Relaxed crystal structures

CaHg3Sn (Pm-3m), relaxed in r2SCAN:
{"group": "Pm-3m", "cell": {"a": 7.269}, "sites": [["Ca", "3c", 0, 0.5, 0.5], ["Hg", "1b", 0.5, 0.5, 0.5], ["Hg", "8g", 0.2373, 0.2373, 0.2373], ["Sn", "3d", 0.5, 0, 0]]}

CaHg3Sn (I4mm), relaxed in r2SCAN:
{"group": "I4mm", "cell": {"a": 4.64, "c": 12.397}, "sites": [["Ca", "2a", 0, 0, 0], ["Hg", "2a", 0, 0, 0.404], ["Hg", "4b", 0, 0.5, 0.2648], ["Sn", "2a", 0, 0, 0.6237]]}

BaZn3Sn (I4mm), relaxed in r2SCAN:
{"group": "I4mm", "cell": {"a": 4.591, "c": 11.235}, "sites": [["Ba", "2a", 0, 0, 0], ["Zn", "2a", 0, 0, 0.3734], ["Zn", "4b", 0, 0.5, 0.2624], ["Sn", "2a", 0, 0, 0.6248]]}

BaAl3Sn (I4mm), relaxed in r2SCAN:
{"group": "I4mm", "cell": {"a": 4.783, "c": 11.135}, "sites": [["Ba", "2a", 0, 0, 0], ["Al", "2a", 0, 0, 0.3667], ["Al", "4b", 0, 0.5, 0.2557], ["Sn", "2a", 0, 0, 0.6185]]}
